Relaxed structures from a DFT study of CH2C adsorbed on Ru(10-15)

They can include metastable forms and reference structures, such as a clean host or a free molecule. Learned potentials proposed many of the starting structures, and made any amorphous part.

A slab (C2H2Ru80), relaxed in rev-vdW-DF2 with the first 40 atoms held:
84
Lattice="12.5651 0 0 -1.1695 10.7792 0 0 0 22.5" pbc="T T F"
Ru 6.883 0.747 6
Ru 6.591 3.442 6
Ru 6.299 6.136 6
Ru 6.006 8.831 6
Ru 0.308 0.034 6.134
Ru 0.016 2.728 6.134
Ru -0.276 5.423 6.134
Ru -0.569 8.118 6.134
Ru 4.544 1.856 6.804
Ru 4.252 4.551 6.804
Ru 3.96 7.246 6.804
Ru 3.667 9.941 6.804
Ru 10.535 1.143 6.937
Ru 10.242 3.838 6.937
Ru 9.95 6.533 6.937
Ru 9.657 9.227 6.937
Ru 2.498 0.271 7.607
Ru 2.205 2.966 7.607
Ru 1.913 5.661 7.607
Ru 1.621 8.355 7.607
Ru 8.196 2.252 7.741
Ru 7.903 4.947 7.741
Ru 7.611 7.642 7.741
Ru 7.318 10.337 7.741
Ru 0.159 1.381 8.411
Ru -0.134 4.075 8.411
Ru -0.426 6.77 8.411
Ru -0.718 9.465 8.411
Ru 6.149 0.667 8.544
Ru 5.857 3.362 8.544
Ru 5.564 6.057 8.544
Ru 5.272 8.752 8.544
Ru 10.385 2.49 9.214
Ru 10.092 5.185 9.214
Ru 9.8 7.88 9.214
Ru 9.508 10.574 9.214
Ru 3.81 1.777 9.348
Ru 3.518 4.471 9.348
Ru 3.225 7.166 9.348
Ru 2.933 9.861 9.348
Ru 8.327 0.903 9.995
Ru 8.044 3.602 10.013
Ru 7.76 6.297 10.006
Ru 7.463 8.99 10.013
Ru 1.767 0.192 10.116
Ru 1.473 2.891 10.114
Ru 1.183 5.582 10.115
Ru 0.893 8.279 10.116
Ru 6.008 2.008 10.802
Ru 5.703 4.718 10.796
Ru 5.408 7.395 10.8
Ru 5.132 10.108 10.805
Ru 11.985 1.297 10.942
Ru 11.382 6.683 10.939
Ru 11.093 9.391 10.949
Ru 11.683 3.98 10.951
Ru 3.926 0.423 11.643
Ru 3.635 3.119 11.648
Ru 3.343 5.82 11.642
Ru 3.058 8.507 11.644
Ru 9.639 2.467 11.73
Ru 9.335 5.101 11.737
Ru 9.039 7.802 11.739
Ru 8.782 10.44 11.744
Ru 1.584 1.542 12.321
Ru 1.306 4.25 12.331
Ru 0.985 6.922 12.324
Ru 0.7 9.616 12.335
Ru 7.232 3.546 12.475
Ru 6.972 6.211 12.472
Ru 6.654 8.867 12.477
Ru 7.551 0.823 12.603
Ru 11.899 2.6 13.129
Ru 11.608 5.351 13.087
Ru 11.307 8.027 13.089
Ru 11.061 10.745 13.136
C 9.489 1.029 13.179
Ru 5.318 1.942 13.234
Ru 5.017 4.637 13.232
Ru 4.729 7.328 13.237
Ru 4.441 10.025 13.234
C 10.499 1.276 14.204
H 10.92 0.303 14.661
H 10.215 1.897 15.072

A slab (C2H2Ru80), relaxed in rev-vdW-DF2 with the first 40 atoms held:
84
Lattice="12.5651 0 0 -1.1695 10.7792 0 0 0 22.5" pbc="T T F"
Ru 6.883 0.747 6
Ru 6.591 3.442 6
Ru 6.299 6.136 6
Ru 6.006 8.831 6
Ru 0.308 0.034 6.134
Ru 0.016 2.728 6.134
Ru -0.276 5.423 6.134
Ru -0.569 8.118 6.134
Ru 4.544 1.856 6.804
Ru 4.252 4.551 6.804
Ru 3.96 7.246 6.804
Ru 3.667 9.941 6.804
Ru 10.535 1.143 6.937
Ru 10.242 3.838 6.937
Ru 9.95 6.533 6.937
Ru 9.657 9.227 6.937
Ru 2.498 0.271 7.607
Ru 2.205 2.966 7.607
Ru 1.913 5.661 7.607
Ru 1.621 8.355 7.607
Ru 8.196 2.252 7.741
Ru 7.903 4.947 7.741
Ru 7.611 7.642 7.741
Ru 7.318 10.337 7.741
Ru 0.159 1.381 8.411
Ru -0.134 4.075 8.411
Ru -0.426 6.77 8.411
Ru -0.718 9.465 8.411
Ru 6.149 0.667 8.544
Ru 5.857 3.362 8.544
Ru 5.564 6.057 8.544
Ru 5.272 8.752 8.544
Ru 10.385 2.49 9.214
Ru 10.092 5.185 9.214
Ru 9.8 7.88 9.214
Ru 9.508 10.574 9.214
Ru 3.81 1.777 9.348
Ru 3.518 4.471 9.348
Ru 3.225 7.166 9.348
Ru 2.933 9.861 9.348
Ru 8.337 0.907 10.005
Ru 8.057 3.6 10.014
Ru 7.764 6.295 10.01
Ru 7.465 8.988 10.004
Ru 1.767 0.194 10.119
Ru 1.477 2.89 10.118
Ru 1.179 5.587 10.109
Ru 0.888 8.274 10.114
Ru 6.001 2.015 10.797
Ru 5.709 4.71 10.797
Ru 5.417 7.405 10.798
Ru 5.125 10.098 10.799
Ru 11.99 1.29 10.917
Ru 11.683 3.997 10.94
Ru 11.378 6.683 10.942
Ru 11.094 9.397 10.947
Ru 3.919 0.426 11.647
Ru 3.63 3.117 11.648
Ru 3.343 5.819 11.642
Ru 3.05 8.504 11.641
Ru 9.335 5.106 11.742
Ru 9.043 7.806 11.736
Ru 8.764 10.505 11.747
Ru 9.612 2.393 11.809
Ru 1.576 1.537 12.335
Ru 1.327 4.259 12.315
Ru 0.978 6.926 12.33
Ru 0.721 9.606 12.329
Ru 7.522 0.815 12.485
Ru 7.245 3.52 12.474
Ru 6.967 6.209 12.472
Ru 6.658 8.897 12.476
Ru 11.858 2.656 13.076
Ru 11.616 5.339 13.087
Ru 11.304 8.041 13.092
Ru 11.033 10.746 13.138
Ru 5.305 1.944 13.23
Ru 5.022 4.636 13.232
Ru 4.735 7.328 13.231
Ru 4.426 10.018 13.228
C 10.378 1.138 13.362
C 10.604 0.46 14.595
H 8.833 10.365 14.87
H 11.02 1.008 15.453

A slab (C2H2Ru80), relaxed in rev-vdW-DF2 with the first 40 atoms held:
84
Lattice="12.5651 0 0 -1.1695 10.7792 0 0 0 22.5" pbc="T T F"
Ru 6.883 0.747 6
Ru 6.591 3.442 6
Ru 6.299 6.136 6
Ru 6.006 8.831 6
Ru 0.308 0.034 6.134
Ru 0.016 2.728 6.134
Ru -0.276 5.423 6.134
Ru -0.569 8.118 6.134
Ru 4.544 1.856 6.804
Ru 4.252 4.551 6.804
Ru 3.96 7.246 6.804
Ru 3.667 9.941 6.804
Ru 10.535 1.143 6.937
Ru 10.242 3.838 6.937
Ru 9.95 6.533 6.937
Ru 9.657 9.227 6.937
Ru 2.498 0.271 7.607
Ru 2.205 2.966 7.607
Ru 1.913 5.661 7.607
Ru 1.621 8.355 7.607
Ru 8.196 2.252 7.741
Ru 7.903 4.947 7.741
Ru 7.611 7.642 7.741
Ru 7.318 10.337 7.741
Ru 0.159 1.381 8.411
Ru -0.134 4.075 8.411
Ru -0.426 6.77 8.411
Ru -0.718 9.465 8.411
Ru 6.149 0.667 8.544
Ru 5.857 3.362 8.544
Ru 5.564 6.057 8.544
Ru 5.272 8.752 8.544
Ru 10.385 2.49 9.214
Ru 10.092 5.185 9.214
Ru 9.8 7.88 9.214
Ru 9.508 10.574 9.214
Ru 3.81 1.777 9.348
Ru 3.518 4.471 9.348
Ru 3.225 7.166 9.348
Ru 2.933 9.861 9.348
Ru 8.348 0.905 10.013
Ru 8.058 3.6 10.008
Ru 7.764 6.299 10.008
Ru 7.461 8.992 9.992
Ru 1.761 0.182 10.128
Ru 1.478 2.891 10.111
Ru 1.187 5.572 10.109
Ru 0.887 8.279 10.124
Ru 6.002 2.019 10.795
Ru 5.716 4.71 10.791
Ru 5.42 7.404 10.795
Ru 5.12 10.1 10.797
Ru 11.966 1.313 10.924
Ru 11.672 3.999 10.938
Ru 11.392 6.684 10.918
Ru 11.094 9.376 10.931
Ru 3.915 0.42 11.649
Ru 3.631 3.117 11.647
Ru 3.339 5.815 11.649
Ru 3.042 8.511 11.646
Ru 9.633 2.406 11.743
Ru 9.34 5.108 11.74
Ru 8.747 10.491 11.743
Ru 9.038 7.796 11.751
Ru 1.583 1.579 12.316
Ru 1.285 4.229 12.319
Ru 1.025 6.88 12.311
Ru 0.766 9.628 12.401
Ru 7.542 0.822 12.474
Ru 7.257 3.514 12.47
Ru 6.966 6.212 12.468
Ru 6.673 8.903 12.469
Ru 12.058 0.024 13.121
Ru 11.891 2.674 13.087
Ru 11.602 5.369 13.087
Ru 11.243 7.955 13.142
Ru 5.32 1.942 13.231
Ru 5.026 4.635 13.225
Ru 4.738 7.328 13.231
Ru 4.433 10.022 13.231
C -0.372 9.463 14.04
C -0.727 10.36 15.075
H 1.171 0.315 15.436
H 11.078 10.068 15.812

A slab (C2H2Ru80), relaxed in rev-vdW-DF2 with the first 40 atoms held:
84
Lattice="12.5651 0 0 -1.1695 10.7792 0 0 0 22.5" pbc="T T F"
Ru 6.883 0.747 6
Ru 6.591 3.442 6
Ru 6.299 6.136 6
Ru 6.006 8.831 6
Ru 0.308 0.034 6.134
Ru 0.016 2.728 6.134
Ru -0.276 5.423 6.134
Ru -0.569 8.118 6.134
Ru 4.544 1.856 6.804
Ru 4.252 4.551 6.804
Ru 3.96 7.246 6.804
Ru 3.667 9.941 6.804
Ru 10.535 1.143 6.937
Ru 10.242 3.838 6.937
Ru 9.95 6.533 6.937
Ru 9.657 9.227 6.937
Ru 2.498 0.271 7.607
Ru 2.205 2.966 7.607
Ru 1.913 5.661 7.607
Ru 1.621 8.355 7.607
Ru 8.196 2.252 7.741
Ru 7.903 4.947 7.741
Ru 7.611 7.642 7.741
Ru 7.318 10.337 7.741
Ru 0.159 1.381 8.411
Ru -0.134 4.075 8.411
Ru -0.426 6.77 8.411
Ru -0.718 9.465 8.411
Ru 6.149 0.667 8.544
Ru 5.857 3.362 8.544
Ru 5.564 6.057 8.544
Ru 5.272 8.752 8.544
Ru 10.385 2.49 9.214
Ru 10.092 5.185 9.214
Ru 9.8 7.88 9.214
Ru 9.508 10.574 9.214
Ru 3.81 1.777 9.348
Ru 3.518 4.471 9.348
Ru 3.225 7.166 9.348
Ru 2.933 9.861 9.348
Ru 8.333 0.904 9.989
Ru 8.049 3.6 10.009
Ru 7.763 6.295 10.006
Ru 7.465 8.989 10.01
Ru 1.766 0.192 10.113
Ru 1.475 2.886 10.113
Ru 1.183 5.582 10.113
Ru 0.892 8.274 10.114
Ru 5.998 2.009 10.807
Ru 5.703 4.718 10.795
Ru 5.413 7.396 10.797
Ru 5.123 10.105 10.806
Ru 11.99 1.301 10.932
Ru 11.674 3.987 10.943
Ru 11.379 6.688 10.937
Ru 11.088 9.388 10.944
Ru 3.924 0.424 11.641
Ru 3.339 5.817 11.645
Ru 3.636 3.121 11.652
Ru 9.334 5.096 11.737
Ru 9.04 7.803 11.737
Ru 3.052 8.511 11.654
Ru 9.646 2.449 11.76
Ru 8.777 10.455 11.761
Ru 1.594 1.537 12.326
Ru 1.281 4.218 12.328
Ru 0.991 6.927 12.322
Ru 0.691 9.622 12.33
Ru 7.558 0.822 12.546
Ru 7.226 3.543 12.473
Ru 6.973 6.211 12.472
Ru 6.649 8.872 12.473
Ru 11.908 2.655 13.099
Ru 11.606 5.353 13.086
Ru 11.312 8.038 13.086
Ru 11.03 10.741 13.099
C 9.608 1.042 13.229
Ru 5.294 1.951 13.243
Ru 5.019 4.637 13.231
Ru 4.73 7.328 13.233
Ru 4.421 10.01 13.241
C 8.839 0.961 14.416
H 8.827 0.029 14.992
H 8.631 1.87 14.991

A slab (C2H2Ru80), relaxed in rev-vdW-DF2 with the first 40 atoms held:
84
Lattice="12.5651 0 0 -1.1695 10.7792 0 0 0 22.5" pbc="T T F"
Ru 6.883 0.747 6
Ru 6.591 3.442 6
Ru 6.299 6.136 6
Ru 6.006 8.831 6
Ru 0.308 0.034 6.134
Ru 0.016 2.728 6.134
Ru -0.276 5.423 6.134
Ru -0.569 8.118 6.134
Ru 4.544 1.856 6.804
Ru 4.252 4.551 6.804
Ru 3.96 7.246 6.804
Ru 3.667 9.941 6.804
Ru 10.535 1.143 6.937
Ru 10.242 3.838 6.937
Ru 9.95 6.533 6.937
Ru 9.657 9.227 6.937
Ru 2.498 0.271 7.607
Ru 2.205 2.966 7.607
Ru 1.913 5.661 7.607
Ru 1.621 8.355 7.607
Ru 8.196 2.252 7.741
Ru 7.903 4.947 7.741
Ru 7.611 7.642 7.741
Ru 7.318 10.337 7.741
Ru 0.159 1.381 8.411
Ru -0.134 4.075 8.411
Ru -0.426 6.77 8.411
Ru -0.718 9.465 8.411
Ru 6.149 0.667 8.544
Ru 5.857 3.362 8.544
Ru 5.564 6.057 8.544
Ru 5.272 8.752 8.544
Ru 10.385 2.49 9.214
Ru 10.092 5.185 9.214
Ru 9.8 7.88 9.214
Ru 9.508 10.574 9.214
Ru 3.81 1.777 9.348
Ru 3.518 4.471 9.348
Ru 3.225 7.166 9.348
Ru 2.933 9.861 9.348
Ru 8.351 0.906 10.01
Ru 8.043 3.595 10.004
Ru 7.739 6.293 10.004
Ru 7.457 8.993 10.004
Ru 1.765 0.193 10.113
Ru 1.474 2.885 10.113
Ru 1.184 5.579 10.123
Ru 0.893 8.278 10.122
Ru 6 2.006 10.803
Ru 5.709 4.716 10.799
Ru 5.415 7.399 10.8
Ru 5.122 10.109 10.801
Ru 11.962 1.298 10.946
Ru 11.682 4 10.944
Ru 11.406 6.69 10.914
Ru 11.1 9.378 10.944
Ru 3.924 0.426 11.644
Ru 3.338 5.82 11.645
Ru 9.626 2.414 11.738
Ru 3.634 3.121 11.656
Ru 9.358 5.096 11.72
Ru 9.065 7.809 11.72
Ru 3.048 8.504 11.661
Ru 8.751 10.485 11.738
Ru 1.57 1.535 12.328
Ru 1.307 4.214 12.329
Ru 0.981 6.922 12.337
Ru 0.72 9.633 12.326
Ru 7.562 0.822 12.476
Ru 7.238 3.493 12.472
Ru 6.65 8.923 12.47
Ru 7.016 6.216 12.559
Ru 11.902 2.668 13.085
Ru 11.525 5.371 13.097
Ru 11.239 8.007 13.097
Ru 11.031 10.726 13.085
Ru 5.316 1.941 13.234
Ru 5.02 4.633 13.232
Ru 4.728 7.331 13.235
Ru 4.438 10.025 13.233
C 9.654 6.499 13.33
C 8.52 6.378 14.236
H 8.443 5.449 14.819
H 8.25 7.269 14.82
